Relaxed structures from a DFT study of these cases:
- a 2-atom In cluster on bare monoclinic HfO2(-111)
- a single In adatom on bare monoclinic HfO2(-111)
- a 3-atom In cluster on bare monoclinic HfO2(-111)
- a 4-atom In cluster on bare monoclinic HfO2(-111)
- a 5-atom In cluster on bare monoclinic HfO2(-111)
- a 6-atom In cluster on bare monoclinic HfO2(-111)

They can include metastable forms and reference structures, such as a clean host or a free molecule. Learned potentials proposed many of the starting structures, and made any amorphous part.

A slab (Hf36In6O72), relaxed in r2SCAN+rVV10 with the first 36 atoms held:
114
Lattice="11.8704 0 0 -4.9449 11.0328 0 0 0 27.3" pbc="T T F"
O 7.924 3.174 2
O 2.319 6.852 2
O -3.286 10.529 2
O 10.59 0.416 2.448
O 4.985 4.093 2.448
O -0.62 7.771 2.448
O 4.385 0.5 2.553
O -1.22 4.177 2.553
O 5.045 7.855 2.553
O 8.164 0.628 2.949
Hf 9.442 2.306 2.904
O 2.559 4.306 2.949
Hf 3.837 5.984 2.904
O -3.046 7.983 2.949
Hf -1.768 9.662 2.904
O 1.771 1.988 3.136
O 8.036 5.665 3.136
O 2.431 9.343 3.136
Hf 3.79 2.556 3.16
Hf -1.815 6.234 3.16
Hf 4.451 9.911 3.16
Hf 6.25 0.095 3.445
Hf 0.579 0.316 3.425
Hf 0.645 3.772 3.445
Hf 6.844 3.994 3.425
Hf 6.91 7.45 3.445
Hf 1.239 7.671 3.425
O 5.826 2.098 3.943
O 0.221 5.776 3.943
O 6.486 9.454 3.943
O -0.571 2.208 4.154
O 5.695 5.886 4.154
O 0.09 9.564 4.154
O 8.513 3.06 4.492
O 2.908 6.738 4.492
O -2.697 10.416 4.492
O 3.736 2.896 5.123
O -1.864 6.572 5.13
O 4.389 10.261 5.135
O 6.641 0.163 5.5
O 1.03 3.86 5.496
O 7.298 7.533 5.499
O 0.229 0.271 5.732
O 6.489 3.943 5.735
O 0.898 7.627 5.729
Hf 5.505 2.018 6.038
Hf -0.122 5.699 6.031
Hf 6.133 9.392 6.036
O 4.222 0.425 6.199
O -1.395 4.111 6.206
O 4.874 7.785 6.184
Hf -0.292 2.253 6.287
Hf 5.988 5.918 6.277
Hf 0.374 9.596 6.27
Hf 8.524 3.518 6.514
Hf 2.941 7.217 6.488
Hf -2.67 10.889 6.478
O 9.654 1.676 6.583
O 4.041 5.355 6.585
O -1.569 9.028 6.563
Hf 2.772 3.764 6.722
Hf -2.839 7.434 6.736
Hf 8.375 0.104 6.776
O 1.76 1.836 7.043
O 8.038 5.506 7.047
O 2.422 9.196 7.076
O 7.229 1.918 7.264
O 1.619 5.607 7.274
O -3.982 9.285 7.266
O 4.477 2.861 7.614
O -1.067 6.584 7.639
O 5.165 10.235 7.645
O -0.231 2.767 8.295
O 6.022 6.424 8.274
O 0.391 10.033 8.302
O 3.22 7.262 8.614
O -2.357 10.932 8.597
O 8.848 3.561 8.66
O 2.433 3.687 8.821
O -3.168 7.369 8.817
O 8.025 0.011 8.88
Hf 1.435 1.771 9.264
Hf 7.682 5.446 9.333
Hf 2.011 5.687 9.326
Hf 2.119 9.113 9.286
Hf -3.599 9.354 9.318
O 6.427 3.809 9.432
Hf 7.621 2.019 9.468
O 0.257 0.115 9.558
Hf 4.46 3.229 9.575
Hf -1.122 6.937 9.602
Hf 5.16 10.562 9.648
O 0.903 7.492 9.671
O 5.651 1.462 9.758
O 6.379 8.799 9.799
Hf -0.57 10.85 9.827
Hf -1.226 3.534 9.882
O 0.115 5.159 9.854
Hf 5.097 7.133 9.878
O 9.687 1.539 10.065
O 3.872 5.282 10.204
O -1.72 8.98 10.216
O 3.246 1.67 10.309
O -2.305 5.423 10.271
O 3.912 9.003 10.334
O 0.373 2.581 10.804
O 6.598 6.238 10.772
O 1.022 10.01 10.824
In 8.498 2.593 12.289
In 6.854 0.108 12.479
In -0.303 1.502 12.597
In 4.926 10.183 12.966
In 10.077 2.865 14.732
In 8.186 0.566 14.931

A slab (Hf36In6O72), relaxed in PBEsol with the first 36 atoms held:
114
Lattice="11.8704 0 0 -4.9449 11.0328 0 0 0 27.3" pbc="T T F"
O 7.924 3.174 2
O 2.319 6.852 2
O -3.286 10.529 2
O 10.59 0.416 2.448
O 4.985 4.093 2.448
O -0.62 7.771 2.448
O 4.385 0.5 2.553
O -1.22 4.177 2.553
O 5.045 7.855 2.553
O 8.164 0.628 2.949
Hf 9.442 2.306 2.904
O 2.559 4.306 2.949
Hf 3.837 5.984 2.904
O -3.046 7.983 2.949
Hf -1.768 9.662 2.904
O 1.771 1.988 3.136
O 8.036 5.665 3.136
O 2.431 9.343 3.136
Hf 3.79 2.556 3.16
Hf -1.815 6.234 3.16
Hf 4.451 9.911 3.16
Hf 6.25 0.095 3.445
Hf 0.579 0.316 3.425
Hf 0.645 3.772 3.445
Hf 6.844 3.994 3.425
Hf 6.91 7.45 3.445
Hf 1.239 7.671 3.425
O 5.826 2.098 3.943
O 0.221 5.776 3.943
O 6.486 9.454 3.943
O -0.571 2.208 4.154
O 5.695 5.886 4.154
O 0.09 9.564 4.154
O 8.513 3.06 4.492
O 2.908 6.738 4.492
O -2.697 10.416 4.492
O 3.733 2.881 5.125
O -1.874 6.57 5.135
O 4.395 10.26 5.129
O 6.635 0.175 5.5
O 1.026 3.862 5.492
O 7.297 7.524 5.501
O 0.228 0.265 5.726
O 6.495 3.94 5.723
O 0.891 7.62 5.737
Hf 5.493 2.01 6.03
Hf -0.131 5.698 6.024
Hf 6.14 9.383 6.042
O 4.216 0.425 6.233
O -1.399 4.102 6.192
O 4.877 7.778 6.197
Hf -0.286 2.242 6.261
Hf 5.979 5.92 6.261
Hf 0.383 9.604 6.299
Hf 8.528 3.512 6.492
Hf 2.928 7.214 6.486
Hf -2.682 10.863 6.495
O 9.655 1.678 6.589
O 4.03 5.358 6.554
O -1.565 9.022 6.563
Hf 2.769 3.772 6.721
Hf 8.377 0.087 6.763
Hf -2.84 7.454 6.759
O 1.762 1.83 7.034
O 2.444 9.192 7.048
O 8.017 5.501 7.053
O 7.227 1.92 7.275
O 1.612 5.603 7.276
O -3.979 9.276 7.264
O 4.516 2.928 7.605
O -1.097 6.537 7.647
O 5.146 10.227 7.634
O -0.22 2.77 8.269
O 5.987 6.356 8.288
O 0.417 9.998 8.306
O 8.827 3.585 8.638
O 3.223 7.242 8.611
O -2.372 10.952 8.642
O 2.432 3.682 8.807
O -3.204 7.337 8.839
O 8.027 0.001 8.866
Hf 1.435 1.744 9.24
Hf 7.702 5.423 9.248
Hf 2.011 5.673 9.328
Hf 2.078 9.101 9.299
O 0.172 0.118 9.425
Hf 7.626 2.002 9.409
Hf -3.608 9.359 9.408
Hf 4.473 3.259 9.564
O 6.48 3.793 9.623
Hf -1.119 6.851 9.615
Hf 5.099 10.566 9.64
O 5.625 1.452 9.666
O 0.908 7.435 9.696
O 6.332 8.804 9.775
Hf -1.186 3.433 9.853
O 0.109 5.102 9.875
Hf 5.067 7.158 9.854
O -1.53 8.874 9.94
Hf -0.59 10.853 9.894
O 9.564 1.611 10.138
O 3.878 5.289 10.213
O 3.244 1.779 10.321
O 3.915 8.987 10.319
O -2.371 5.33 10.368
O 0.32 2.468 10.781
O 6.645 6.282 10.787
O 1.07 9.998 10.806
In 0.134 0.534 12.207
In 6.534 1.135 12.239
In -2.384 9.106 12.163
In 8.082 6.257 12.603
In 3.151 1.134 12.68
In 0.357 9.717 13.065

A slab (Hf36In6O72), relaxed in rev-vdW-DF2 with the first 36 atoms held:
114
Lattice="11.8704 0 0 -4.9449 11.0328 0 0 0 27.3" pbc="T T F"
O 7.924 3.174 2
O 2.319 6.852 2
O -3.286 10.529 2
O 10.59 0.416 2.448
O 4.985 4.093 2.448
O -0.62 7.771 2.448
O 4.385 0.5 2.553
O -1.22 4.177 2.553
O 5.045 7.855 2.553
O 8.164 0.628 2.949
Hf 9.442 2.306 2.904
O 2.559 4.306 2.949
Hf 3.837 5.984 2.904
O -3.046 7.983 2.949
Hf -1.768 9.662 2.904
O 1.771 1.988 3.136
O 8.036 5.665 3.136
O 2.431 9.343 3.136
Hf 3.79 2.556 3.16
Hf -1.815 6.234 3.16
Hf 4.451 9.911 3.16
Hf 6.25 0.095 3.445
Hf 0.579 0.316 3.425
Hf 0.645 3.772 3.445
Hf 6.844 3.994 3.425
Hf 6.91 7.45 3.445
Hf 1.239 7.671 3.425
O 5.826 2.098 3.943
O 0.221 5.776 3.943
O 6.486 9.454 3.943
O -0.571 2.208 4.154
O 5.695 5.886 4.154
O 0.09 9.564 4.154
O 8.513 3.06 4.492
O 2.908 6.738 4.492
O -2.697 10.416 4.492
O 3.728 2.882 5.139
O -1.877 6.573 5.15
O 4.393 10.262 5.143
O 6.639 0.176 5.514
O 1.031 3.863 5.506
O 7.303 7.525 5.516
O 0.226 0.264 5.749
O 6.492 3.939 5.742
O 0.887 7.618 5.758
Hf -0.13 5.701 6.045
Hf 5.493 2.013 6.051
Hf 6.143 9.384 6.062
O -1.401 4.101 6.211
O 4.876 7.777 6.213
O 4.215 0.425 6.257
Hf -0.285 2.243 6.286
Hf 5.979 5.92 6.285
Hf 0.383 9.604 6.328
Hf 8.526 3.508 6.512
Hf 2.926 7.21 6.507
Hf -2.683 10.859 6.52
O 9.653 1.671 6.61
O 4.029 5.352 6.573
O -1.566 9.017 6.591
Hf 2.768 3.762 6.75
Hf 8.375 0.076 6.788
Hf -2.842 7.445 6.79
O 1.762 1.827 7.065
O 8.017 5.498 7.085
O 2.443 9.188 7.077
O 7.22 1.915 7.313
O 1.604 5.598 7.317
O -3.985 9.272 7.307
O 4.521 2.919 7.648
O -1.092 6.532 7.69
O 5.149 10.215 7.673
O -0.229 2.765 8.312
O 5.975 6.344 8.333
O 0.408 9.986 8.352
O 3.227 7.238 8.647
O 8.829 3.578 8.673
O -2.368 10.954 8.688
O 2.432 3.676 8.851
O -3.204 7.329 8.89
O 3.083 11.028 8.909
Hf 1.433 1.744 9.3
Hf 7.698 5.421 9.304
Hf 2.008 5.667 9.383
Hf 2.073 9.1 9.356
O 0.17 0.115 9.495
Hf 7.621 1.994 9.458
Hf -3.607 9.354 9.467
Hf 4.468 3.248 9.621
O 5.623 1.442 9.733
O 6.478 3.788 9.689
Hf -1.121 6.846 9.671
Hf 5.097 10.557 9.69
O 0.908 7.432 9.766
O 6.329 8.794 9.828
Hf -1.192 3.428 9.913
O 0.107 5.095 9.932
Hf 5.059 7.146 9.919
O -1.535 8.865 10.026
Hf -0.597 10.843 9.972
O 9.557 1.603 10.207
O 3.868 5.282 10.292
O 3.237 1.772 10.404
O -2.378 5.319 10.441
O 3.91 8.98 10.398
O 0.322 2.468 10.851
O 6.642 6.271 10.856
O 1.079 9.998 10.875
In 0.089 0.537 12.349
In -2.413 9.094 12.276
In 6.593 1.137 12.357
In 8.054 6.179 12.742
In 3.16 1.15 12.82
In 0.397 9.664 13.184

A slab (Hf36In6O72), relaxed in PBEsol with the first 36 atoms held:
114
Lattice="11.8704 0 0 -4.9449 11.0328 0 0 0 27.3" pbc="T T F"
O 7.924 3.174 2
O 2.319 6.852 2
O -3.286 10.529 2
O 10.59 0.416 2.448
O 4.985 4.093 2.448
O -0.62 7.771 2.448
O 4.385 0.5 2.553
O -1.22 4.177 2.553
O 5.045 7.855 2.553
O 8.164 0.628 2.949
Hf 9.442 2.306 2.904
O 2.559 4.306 2.949
Hf 3.837 5.984 2.904
O -3.046 7.983 2.949
Hf -1.768 9.662 2.904
O 1.771 1.988 3.136
O 8.036 5.665 3.136
O 2.431 9.343 3.136
Hf 3.79 2.556 3.16
Hf -1.815 6.234 3.16
Hf 4.451 9.911 3.16
Hf 6.25 0.095 3.445
Hf 0.579 0.316 3.425
Hf 0.645 3.772 3.445
Hf 6.844 3.994 3.425
Hf 6.91 7.45 3.445
Hf 1.239 7.671 3.425
O 5.826 2.098 3.943
O 0.221 5.776 3.943
O 6.486 9.454 3.943
O -0.571 2.208 4.154
O 5.695 5.886 4.154
O 0.09 9.564 4.154
O 8.513 3.06 4.492
O 2.908 6.738 4.492
O -2.697 10.416 4.492
O 3.736 2.889 5.129
O -1.879 6.571 5.136
O 4.397 10.247 5.123
O 6.634 0.183 5.495
O 1.026 3.86 5.5
O 7.299 7.52 5.5
O 0.225 0.267 5.734
O 6.498 3.941 5.725
O 0.89 7.622 5.735
Hf 5.478 2.014 6.025
Hf -0.136 5.71 6.033
Hf 6.163 9.369 6.03
O 4.209 0.428 6.206
O -1.394 4.101 6.203
O 4.877 7.778 6.197
Hf -0.281 2.246 6.287
Hf 5.977 5.92 6.26
Hf 0.374 9.61 6.294
Hf 8.538 3.525 6.485
Hf 2.928 7.208 6.485
Hf -2.688 10.864 6.5
O 9.644 1.674 6.58
O 4.032 5.349 6.558
O -1.557 9.029 6.567
Hf 8.375 0.081 6.727
Hf 2.766 3.765 6.734
Hf -2.832 7.461 6.78
O 1.772 1.829 7.038
O 2.427 9.187 7.044
O 8.014 5.507 7.06
O 7.221 1.921 7.276
O 1.615 5.603 7.277
O -3.977 9.276 7.261
O 4.525 2.899 7.629
O 5.146 10.222 7.607
O -1.1 6.55 7.651
O -0.234 2.712 8.302
O 5.975 6.358 8.288
O 0.43 10.102 8.295
O 8.834 3.565 8.616
O 3.229 7.244 8.61
O -2.38 10.95 8.642
O 8.039 0.001 8.822
O 2.429 3.682 8.813
O -3.213 7.353 8.857
Hf 7.689 5.431 9.242
Hf 1.455 1.728 9.266
Hf 7.612 1.994 9.326
Hf 2.003 5.668 9.329
Hf 2.081 9.116 9.277
O 0.169 0.12 9.483
Hf -3.592 9.378 9.452
Hf 4.478 3.253 9.59
O 6.498 3.802 9.623
Hf -1.119 6.897 9.648
Hf 5.118 10.565 9.567
O 0.912 7.449 9.653
Hf 5.053 7.168 9.844
O 6.316 8.813 9.757
O 5.718 1.49 9.869
Hf -1.219 3.46 9.897
O 0.106 5.107 9.87
O -1.509 8.9 9.895
Hf -0.568 10.881 9.909
O 9.486 1.588 10.215
O 3.876 5.286 10.219
O 3.297 1.745 10.278
O -2.375 5.313 10.281
O 3.915 9.019 10.302
O 0.379 2.509 10.786
O 6.643 6.311 10.788
O 1.061 9.971 10.792
In -2.391 9.601 12.219
In 7.968 7.041 12.498
In -1.666 5.014 12.718
In 0.582 8.973 12.771
In 0.05 2.281 12.951
In -1.529 7.478 14.281

A slab (Hf36In6O72), relaxed in rev-vdW-DF2 with the first 36 atoms held:
114
Lattice="11.8704 0 0 -4.9449 11.0328 0 0 0 27.3" pbc="T T F"
O 7.924 3.174 2
O 2.319 6.852 2
O -3.286 10.529 2
O 10.59 0.416 2.448
O 4.985 4.093 2.448
O -0.62 7.771 2.448
O 4.385 0.5 2.553
O -1.22 4.177 2.553
O 5.045 7.855 2.553
O 8.164 0.628 2.949
Hf 9.442 2.306 2.904
O 2.559 4.306 2.949
Hf 3.837 5.984 2.904
O -3.046 7.983 2.949
Hf -1.768 9.662 2.904
O 1.771 1.988 3.136
O 8.036 5.665 3.136
O 2.431 9.343 3.136
Hf 3.79 2.556 3.16
Hf -1.815 6.234 3.16
Hf 4.451 9.911 3.16
Hf 6.25 0.095 3.445
Hf 0.579 0.316 3.425
Hf 0.645 3.772 3.445
Hf 6.844 3.994 3.425
Hf 6.91 7.45 3.445
Hf 1.239 7.671 3.425
O 5.826 2.098 3.943
O 0.221 5.776 3.943
O 6.486 9.454 3.943
O -0.571 2.208 4.154
O 5.695 5.886 4.154
O 0.09 9.564 4.154
O 8.513 3.06 4.492
O 2.908 6.738 4.492
O -2.697 10.416 4.492
O 3.734 2.892 5.143
O 4.393 10.252 5.137
O -1.882 6.573 5.152
O 6.639 0.185 5.51
O 1.032 3.862 5.514
O 7.304 7.521 5.514
O 6.496 3.941 5.745
O 0.221 0.265 5.754
O 0.886 7.62 5.756
Hf 5.48 2.018 6.047
Hf -0.135 5.712 6.052
Hf 6.163 9.372 6.052
O 4.207 0.427 6.227
O -1.396 4.101 6.217
O 4.874 7.778 6.212
Hf -0.281 2.247 6.311
Hf 5.977 5.921 6.286
Hf 0.375 9.611 6.32
Hf 8.536 3.521 6.508
Hf 2.926 7.205 6.507
Hf -2.69 10.859 6.523
O 9.643 1.669 6.604
O 4.03 5.345 6.577
O -1.558 9.022 6.596
Hf 8.373 0.073 6.755
Hf 2.765 3.756 6.761
Hf -2.837 7.452 6.809
O 1.772 1.826 7.065
O 8.015 5.505 7.094
O 2.426 9.185 7.073
O 7.214 1.918 7.317
O 1.606 5.597 7.316
O -3.984 9.271 7.3
O 4.53 2.89 7.673
O -1.096 6.543 7.692
O 5.147 10.21 7.65
O -0.24 2.718 8.341
O 5.967 6.349 8.331
O 0.419 10.09 8.338
O 3.232 7.241 8.646
O 8.841 3.564 8.655
O -2.373 10.944 8.681
O 2.429 3.676 8.857
O -3.208 7.35 8.909
O 3.094 11.03 8.868
Hf 1.453 1.729 9.315
Hf 7.69 5.432 9.305
Hf 2.075 9.116 9.337
Hf 7.61 1.991 9.38
Hf 2.001 5.663 9.381
O 0.163 0.121 9.521
Hf -3.594 9.375 9.512
Hf 4.476 3.248 9.65
Hf 5.115 10.557 9.626
O 6.497 3.799 9.689
Hf -1.122 6.887 9.697
O 0.906 7.444 9.703
O 6.316 8.805 9.807
O 5.715 1.48 9.925
O 0.105 5.098 9.939
Hf 5.046 7.158 9.907
Hf -1.222 3.448 9.961
O -1.52 8.888 10.004
Hf -0.573 10.872 9.975
O 9.478 1.587 10.292
O 3.865 5.282 10.299
O 3.287 1.741 10.353
O -2.379 5.307 10.371
O 3.906 9.011 10.382
O 0.385 2.504 10.85
O 6.643 6.31 10.852
O 1.051 9.954 10.86
In -2.447 9.675 12.336
In 7.886 7.061 12.673
In -1.654 5.013 12.86
In 0.573 9.032 12.934
In 0.21 2.276 13.063
In -1.598 7.517 14.508
